Relaxed surfaces of Mg3CdTe4 (P-43m)

Miller indices refer to the conventional cell with roughly a = 6.5 Å. A slab's termination, or an adsorbate's site, needn't be the most stable one. Unless it was free, the lattice is the bulk crystal's, which may come from another functional.

A (100) slab with Cd2Mg2Te4 beyond the crystal's formula (3 Cd, 5 Mg and 8 Te atoms), relaxed in r2SCAN+rVV10:
16
Lattice="6.4582 0 0 0 6.4582 0 0 0 27.2963" pbc="T T F"
Cd 0 0 8.684
Te 1.856 1.856 8.769
Te 4.602 4.602 8.769
Mg 3.229 0 10.403
Mg 0 3.229 10.403
Te 4.838 1.62 12.014
Te 1.62 4.838 12.014
Cd 0 0 13.648
Mg 3.229 3.229 13.648
Te 1.62 1.62 15.282
Te 4.838 4.838 15.282
Mg 3.229 0 16.894
Mg 0 3.229 16.894
Te 4.602 1.856 18.527
Te 1.856 4.602 18.527
Cd 0 0 18.612

A (100) slab with Cd2Te4 beyond the crystal's formula (6 Cd, 12 Mg and 20 Te atoms), relaxed in r2SCAN+rVV10:
38
Lattice="6.4582 0 0 0 12.9163 0 0 0 30.5642" pbc="T T F"
Te 0.979 8.695 7.342
Te 5.479 10.68 7.342
Mg 3.229 9.687 8.872
Cd 0.321 6.929 9.47
Cd 6.137 12.445 9.47
Te 4.708 1.712 10.186
Te 1.75 4.747 10.186
Te 4.637 8.132 10.708
Te 1.821 11.242 10.708
Mg 0 3.229 11.783
Mg 3.368 0.22 12.095
Mg 3.091 6.238 12.095
Mg 0 9.687 12.227
Te 1.596 1.738 13.588
Te 4.862 4.72 13.588
Te 1.632 8.008 13.707
Te 4.826 11.367 13.707
Cd 0 0.132 15.282
Mg 3.229 3.229 15.282
Cd 0 6.326 15.282
Mg 3.229 9.687 15.282
Te 4.826 8.008 16.857
Te 1.632 11.367 16.857
Te 4.862 1.738 16.977
Te 1.596 4.72 16.977
Mg 0 9.687 18.337
Mg 3.091 0.22 18.469
Mg 3.368 6.238 18.469
Mg 0 3.229 18.781
Te 1.821 8.132 19.856
Te 4.637 11.242 19.856
Te 1.75 1.712 20.378
Te 4.708 4.747 20.378
Cd 6.137 6.929 21.095
Cd 0.321 12.445 21.095
Mg 3.229 9.687 21.692
Te 5.479 8.695 23.222
Te 0.979 10.68 23.222

A (100) slab with CdMgTe6 beyond the crystal's formula (4 Cd, 10 Mg and 18 Te atoms), relaxed in r2SCAN+rVV10:
32
Lattice="9.1332 0 0 0 9.1332 0 0 0 30.5642" pbc="T T F"
Te 4.505 8.373 9.315
Cd 4.492 5.372 10.104
Te 1.922 4.603 10.238
Te 7.048 4.604 10.38
Te 2.139 9.028 10.576
Te 6.837 9.029 10.641
Mg 2.25 2.428 11.917
Mg 6.686 2.397 12.011
Mg 2.054 6.65 12.102
Mg 6.865 6.683 12.211
Te 9.07 2.207 13.525
Te 4.431 2.215 13.615
Te 4.428 6.761 13.611
Te 9.073 6.699 13.859
Mg 4.352 9.056 15.211
Cd -0.001 -0.001 15.282
Cd 4.49 4.49 15.282
Mg 9.056 4.352 15.353
Te 6.699 9.073 16.705
Te 2.215 4.431 16.949
Te 6.761 4.428 16.953
Te 2.207 9.07 17.039
Mg 6.683 6.865 18.354
Mg 6.65 2.054 18.462
Mg 2.428 2.25 18.647
Mg 2.397 6.686 18.553
Te 9.029 6.837 19.923
Te 9.028 2.139 19.988
Te 4.604 7.048 20.185
Te 4.603 1.922 20.326
Cd 5.372 4.492 20.46
Te 8.373 4.505 21.249

A (100) slab with Cd2Mg2Te4 beyond the crystal's formula (6 Cd, 14 Mg and 20 Te atoms), relaxed in r2SCAN+rVV10:
40
Lattice="6.4582 0 0 0 12.9163 0 0 0 33.7545" pbc="T T F"
Te 1.725 7.999 8.729
Te 4.734 11.376 8.729
Mg 0 9.687 9.882
Mg 3.229 9.687 10.294
Cd 0.646 6.644 10.864
Cd 5.812 12.731 10.864
Te 4.612 1.913 12.012
Te 1.846 4.545 12.012
Te 4.893 8.111 12.012
Te 1.565 11.263 12.012
Mg 3.26 0.144 13.616
Mg 0 3.229 13.615
Mg 3.198 6.314 13.616
Mg 0 9.687 13.748
Te 1.68 8.067 15.22
Te 4.778 11.307 15.22
Te 1.605 1.623 15.264
Te 4.854 4.835 15.264
Mg 3.229 3.229 16.877
Cd 0 6.479 16.877
Mg 3.229 9.687 16.877
Cd 0 12.896 16.877
Te 4.854 1.623 18.49
Te 1.605 4.835 18.49
Te 4.778 8.067 18.534
Te 1.68 11.307 18.534
Mg 0 9.687 20.007
Mg 3.198 0.144 20.138
Mg 0 3.229 20.14
Mg 3.26 6.314 20.138
Te 1.846 1.913 21.742
Te 4.612 4.545 21.742
Te 1.565 8.111 21.743
Te 4.893 11.263 21.743
Cd 5.812 6.644 22.89
Cd 0.646 12.731 22.89
Mg 3.229 9.687 23.46
Mg 0 9.687 23.872
Te 4.734 7.999 25.025
Te 1.725 11.376 25.025

A (100) slab (4 Cd, 12 Mg and 16 Te atoms), relaxed in r2SCAN+rVV10:
32
Lattice="9.1332 0 0 0 9.1332 0 0 0 27.2963" pbc="T T F"
Te 1.938 4.567 8.681
Cd 4.567 4.567 8.743
Te 7.195 4.567 8.681
Te 2.095 0 8.82
Te 7.038 0 8.82
Mg 4.567 0 9.782
Mg 2.06 2.309 10.329
Mg 7.073 2.309 10.329
Mg 2.06 6.824 10.329
Mg 7.073 6.824 10.329
Te 4.567 2.309 11.837
Te 4.567 6.824 11.837
Te 0 2.376 12.172
Te 0 6.757 12.172
Mg 4.567 0 13.484
Cd 0 0 13.648
Cd 4.567 4.567 13.648
Mg 0 4.567 13.813
Te 2.376 0 15.125
Te 6.757 0 15.125
Te 2.309 4.567 15.459
Te 6.824 4.567 15.459
Mg 2.309 2.06 16.967
Mg 6.824 2.06 16.967
Mg 2.309 7.073 16.967
Mg 6.824 7.073 16.967
Mg 0 4.567 17.514
Te 0 2.095 18.476
Te 0 7.038 18.476
Te 4.567 1.938 18.616
Cd 4.567 4.567 18.553
Te 4.567 7.195 18.616

A (100) slab with CdMgTe4 beyond the crystal's formula (4 Cd, 10 Mg and 16 Te atoms), relaxed in r2SCAN+rVV10:
30
Lattice="6.4582 0 0 0 12.9163 0 0 0 27.2963" pbc="T T F"
Te 4.595 1.869 8.729
Te 1.863 11.047 8.729
Cd 0 0 8.753
Te 1.025 5.502 8.844
Te 5.433 7.415 8.844
Mg 3.229 0 10.357
Mg 6.311 3.395 10.383
Mg 0.147 9.522 10.383
Mg 3.229 6.458 10.457
Te 1.553 1.642 11.906
Te 4.905 11.274 11.906
Te 4.728 4.797 12.129
Te 1.73 8.119 12.129
Cd 0 0 13.648
Mg 3.229 3.068 13.648
Cd 0 6.458 13.648
Mg 3.229 9.848 13.648
Te 1.73 4.797 15.167
Te 4.728 8.119 15.167
Te 4.905 1.642 15.391
Te 1.553 11.274 15.391
Mg 3.229 6.458 16.84
Mg 3.229 0 16.939
Mg 0.147 3.395 16.913
Mg 6.311 9.522 16.913
Cd 0 0 18.544
Te 5.433 5.502 18.452
Te 1.025 7.415 18.452
Te 1.863 1.869 18.567
Te 4.595 11.047 18.567

A (100) slab with H added as an adsorbate (2 Cd, 1 H, 6 Mg and 8 Te atoms), relaxed in RPBE with the first 11 atoms held:
17
Lattice="6.616 0 0 0 6.616 0 0 0 27.612" pbc="T T F"
Te 4.999 1.807 7.56
Te 1.617 4.809 7.56
Mg 3.308 0 8.627
Cd 0 0 9.045
Mg 3.308 3.308 9.23
Te 1.761 1.565 10.935
Te 4.855 5.051 10.935
Mg 0 3.308 12.379
Mg 3.308 0 12.733
Te 5.051 1.761 14.177
Te 1.565 4.855 14.177
Mg 3.294 3.293 15.772
Cd 0.019 0.012 16.323
Mg 6.607 3.328 16.424
Te 1.895 1.832 17.718
Te 4.672 4.802 17.708
H 3.352 3.357 18.043

A (100) slab with H added as an adsorbate (2 Cd, 1 H, 6 Mg and 8 Te atoms, net moment 0.8 μB), relaxed in RPBE with the first 11 atoms held:
17
Lattice="6.616 0 0 0 6.616 0 0 0 27.612" pbc="T T F"
Te 4.999 1.807 7.56
Te 1.617 4.809 7.56
Mg 3.308 0 8.627
Cd 0 0 9.045
Mg 3.308 3.308 9.23
Te 1.761 1.565 10.935
Te 4.855 5.051 10.935
Mg 0 3.308 12.379
Mg 3.308 0 12.733
Te 5.051 1.761 14.177
Te 1.565 4.855 14.177
Mg 3.196 3.314 15.941
Cd 6.582 6.475 15.881
H 3.968 2.148 17.42
Mg 5.867 2.762 17.43
Te 4.684 5.205 17.581
Te 1.647 1.45 17.676

A (100) slab with H added as an adsorbate (2 Cd, 1 H, 6 Mg and 8 Te atoms), relaxed in RPBE with the first 11 atoms held:
17
Lattice="6.616 0 0 0 6.616 0 0 0 27.612" pbc="T T F"
Te 4.999 1.807 7.56
Te 1.617 4.809 7.56
Mg 3.308 0 8.627
Cd 0 0 9.045
Mg 3.308 3.308 9.23
Te 1.761 1.565 10.935
Te 4.855 5.051 10.935
Mg 0 3.308 12.379
Mg 3.308 0 12.733
Te 5.051 1.761 14.177
Te 1.565 4.855 14.177
Mg 3.341 3.355 15.794
Mg 6.59 3.38 16.103
H 1.568 0.386 16.249
Cd 4.999 0.82 17.538
Te 1.72 1.544 17.465
Te 4.833 4.501 17.881

A (100) slab (2 Cd, 6 Mg and 8 Te atoms), relaxed in RPBE with the first 11 atoms held:
16
Lattice="6.616 0 0 0 6.616 0 0 0 27.612" pbc="T T F"
Te 4.999 1.807 7.56
Te 1.617 4.809 7.56
Mg 3.308 0 8.627
Cd 0 0 9.045
Mg 3.308 3.308 9.23
Te 1.761 1.565 10.935
Te 4.855 5.051 10.935
Mg 0 3.308 12.379
Mg 3.308 0 12.733
Te 5.051 1.761 14.177
Te 1.565 4.855 14.177
Mg 3.306 3.308 15.88
Cd 0 6.612 16.076
Mg 6.61 3.303 16.483
Te 1.807 1.617 17.553
Te 4.805 4.996 17.553
